Relaxed structures: P21/m ZrSe3(101) on F-43m CdS(100)

3 cells of ZrSe3(101) on 8 of CdS(100), with [10-1] along [001]; the film is strained by +3.9% and +1.4% in the plane and −1.6% along its normal. The learned potential PET-MAD placed the film on the substrate, for up to three pairs of terminations. DFT then relaxed up to 6 Å on each side of the interface, with the rest of the substrate held and the rest of the film rigid, and the same atoms of each slab alone.

The interface (Cd64S64Se90Zr30), relaxed in r2SCAN+rVV10:
248
Lattice="8.2902 8.2902 0 -8.2902 8.2902 0 0 0 60.48" pbc="T T F"
S 1.972 4.136 7.556
S -2.173 8.281 7.556
S 6.117 8.281 7.556
S 1.972 12.426 7.556
Cd 2.097 2.537 9.315
Cd 2.101 5.748 9.303
Cd -2.048 6.682 9.315
Cd 6.242 6.682 9.315
Cd -2.044 9.894 9.303
Cd 6.246 9.894 9.303
Cd 2.097 10.827 9.315
Cd 2.101 14.039 9.303
S 0.008 2.068 10.718
S -4.137 6.213 10.718
S 0.016 6.221 10.714
S 4.154 6.213 10.718
S -4.129 10.366 10.714
S 0.008 10.358 10.718
S 4.161 10.366 10.714
S 0.016 14.511 10.714
Cd -4.126 4.144 12.192
Cd -0.021 4.146 12.186
Cd -8.271 8.289 12.192
Cd -4.167 8.291 12.186
Cd 0.019 8.289 12.192
Cd 4.124 8.291 12.186
Cd -4.126 12.434 12.192
Cd -0.021 12.436 12.186
S -2.072 4.145 13.644
S 2.072 4.145 13.644
S -6.218 8.29 13.644
S -2.072 8.29 13.644
S 2.072 8.29 13.644
S 6.218 8.29 13.644
S -2.073 12.435 13.644
S 2.073 12.435 13.644
Cd -2.072 2.072 15.11
Cd 2.072 2.072 15.11
Cd -6.218 6.218 15.11
Cd -2.072 6.218 15.11
Cd 2.073 6.218 15.11
Cd 6.218 6.218 15.11
Cd -2.072 10.363 15.11
Cd 2.072 10.363 15.11
S 0 2.072 16.575
S -4.145 6.218 16.575
S 0 6.218 16.575
S 4.145 6.218 16.575
S -4.145 10.363 16.575
S 0 10.363 16.575
S 4.145 10.363 16.575
S 0 14.508 16.575
Cd 0 0 18.041
Cd -4.145 4.145 18.041
Cd 0 4.145 18.041
Cd 4.145 4.145 18.041
Cd -4.145 8.29 18.041
Cd 0 8.29 18.041
Cd 4.145 8.29 18.041
Cd 0 12.435 18.041
S -2.072 4.145 19.506
S 2.072 4.145 19.506
S -6.218 8.29 19.506
S -2.072 8.29 19.506
S 2.072 8.29 19.506
S 6.218 8.29 19.506
S -2.073 12.435 19.506
S 2.073 12.435 19.506
Cd -2.072 2.072 20.972
Cd 2.072 2.072 20.972
Cd -6.218 6.218 20.972
Cd -2.072 6.218 20.972
Cd 2.073 6.218 20.972
Cd 6.218 6.218 20.972
Cd -2.072 10.363 20.972
Cd 2.072 10.363 20.972
S 0 2.072 22.437
S -4.145 6.218 22.437
S 0 6.218 22.437
S 4.145 6.218 22.437
S -4.145 10.363 22.437
S 0 10.363 22.437
S 4.145 10.363 22.437
S 0 14.508 22.437
Cd 0 0 23.903
Cd -4.145 4.145 23.903
Cd 0 4.145 23.903
Cd 4.145 4.145 23.903
Cd -4.145 8.29 23.903
Cd 0 8.29 23.903
Cd 4.145 8.29 23.903
Cd 0 12.435 23.903
S -2.072 4.145 25.369
S 2.072 4.145 25.369
S -6.218 8.29 25.369
S -2.072 8.29 25.369
S 2.072 8.29 25.369
S 6.218 8.29 25.369
S -2.073 12.435 25.369
S 2.073 12.435 25.369
Cd -2.418 6.233 26.757
Cd 2.186 6.175 26.833
Cd -1.989 10.38 26.756
Cd 2.297 10.362 26.816
Cd 1.76 14.526 26.787
Cd -2.026 2.057 26.942
Cd 2.072 2.107 26.872
Cd 6.138 6.21 26.936
S -0.124 6.574 27.765
S -4.027 9.728 27.985
S -4.463 5.905 28.171
S 0.131 10.648 28.177
S 0.013 2.557 28.497
S 4.104 5.62 28.478
S -0.104 14.843 28.494
S 4.152 9.983 28.566
Cd 0.201 8.549 29.404
Cd -0.351 5.004 29.693
Cd -3.87 4.009 29.78
Cd -7.594 8.743 29.792
Cd -4.22 11.405 29.777
Cd 0.302 12.611 29.808
Cd 3.563 7.663 29.89
Cd -4.071 7.547 30.114
S 1.218 6.913 30.891
S -2.407 5.73 30.966
S -5.478 9.407 31.046
S -1.836 11.418 30.962
Se 1.881 13.438 31.701
Se 7.509 7.976 32.017
Se 4.697 10.642 32.048
Se 1.212 10.118 32.321
Se 4.069 7.263 32.506
Se -1.749 12.993 32.57
Se -1.329 7.645 33.263
Se 1.462 4.837 33.428
Zr 1.463 7.655 33.464
Se -4.118 10.389 33.495
Zr -1.238 10.442 33.534
Se -2.565 3.466 33.84
Se 0.214 0.75 33.864
Zr 4.163 4.826 33.879
Zr 2.933 11.832 33.868
Zr 0.508 14.559 33.896
Zr 5.693 8.972 34.006
Se -5.177 6.266 34.178
Se 6.093 6.456 35.062
Se 3.191 9.304 35.075
Se 0.475 12.069 35.064
Se -0.435 8.519 35.283
Se 2.209 5.795 35.463
Se -3.074 11.201 35.491
Se -4.074 7.467 36.347
Se 1.5 2.024 36.422
Se -1.259 4.775 36.423
Se 6.302 9.543 36.684
Se 3.542 12.287 36.687
Se 0.778 15.097 36.696
Se 3.752 7.042 37.805
Zr 6.568 7.038 37.827
Se 0.988 9.805 37.805
Zr 3.805 9.802 37.827
Se -1.775 12.569 37.805
Zr 1.041 12.565 37.827
Zr -0.281 2.98 38.298
Se 2.537 2.976 38.309
Zr -3.044 5.743 38.298
Se -0.227 5.739 38.309
Zr -5.808 8.507 38.298
Se -2.99 8.502 38.309
Se -0.031 0.459 39.428
Se -2.794 3.223 39.428
Se -5.558 5.986 39.428
Se 4.771 7.962 39.712
Se 2.008 10.725 39.712
Se -0.755 13.489 39.712
Se 3.744 4.275 40.776
Se 0.981 7.038 40.776
Se -1.783 9.802 40.776
Se 0.261 3.499 41.059
Se -2.502 6.263 41.059
Se -5.266 9.026 41.059
Zr 0.51 0.981 42.189
Zr -2.253 3.744 42.189
Zr -5.016 6.508 42.189
Se 5.984 9.275 42.167
Se 3.221 12.038 42.167
Se 0.457 14.801 42.167
Zr 1.952 5.212 42.66
Se 4.769 5.208 42.671
Zr -0.812 7.976 42.66
Se 2.006 7.972 42.671
Zr -3.575 10.739 42.66
Se -0.757 10.735 42.671
Se 2.202 2.692 43.79
Se -0.562 5.455 43.79
Se -3.325 8.219 43.79
Se -1.286 1.904 44.074
Se -4.05 4.668 44.074
Se -6.813 7.431 44.074
Se 5.977 6.508 45.138
Se 3.213 9.271 45.138
Se 0.45 12.034 45.138
Se 2.494 5.732 45.421
Se -0.27 8.495 45.421
Se -3.033 11.259 45.421
Se -0.074 3.217 46.529
Se -2.837 5.98 46.529
Se -5.6 8.744 46.529
Zr 2.743 3.213 46.551
Zr -0.021 5.977 46.551
Zr -2.784 8.74 46.551
Zr 4.184 7.445 47.022
Se 7.002 7.441 47.033
Zr 1.421 10.208 47.022
Se 4.239 10.204 47.033
Zr -1.343 12.972 47.022
Se 1.475 12.967 47.033
Se 4.44 4.929 48.163
Se 1.677 7.692 48.163
Se -1.087 10.456 48.163
Se 0.939 4.158 48.42
Se -1.824 6.921 48.42
Se -4.587 9.685 48.42
Se 0.043 0.534 49.526
Se -2.72 3.298 49.526
Se -5.484 6.061 49.526
Se 4.724 7.971 49.741
Se 1.96 10.735 49.741
Se -0.803 13.498 49.741
Se 2.235 5.493 51.016
Zr 5.026 5.51 50.978
Se -0.528 8.257 51.016
Zr 2.263 8.273 50.978
Se -3.291 11.02 51.016
Zr -0.501 11.037 50.978
Zr 6.314 9.562 51.286
Zr 3.55 12.326 51.286
Zr 0.787 15.089 51.286
Se 0.829 1.309 51.598
Se -1.934 4.072 51.598
Se -4.698 6.836 51.598
Se 6.721 7.211 52.545
Se 3.958 9.975 52.545
Se 1.194 12.738 52.545
Se 3.263 6.508 52.861
Se 0.499 9.272 52.861
Se -2.264 12.035 52.861
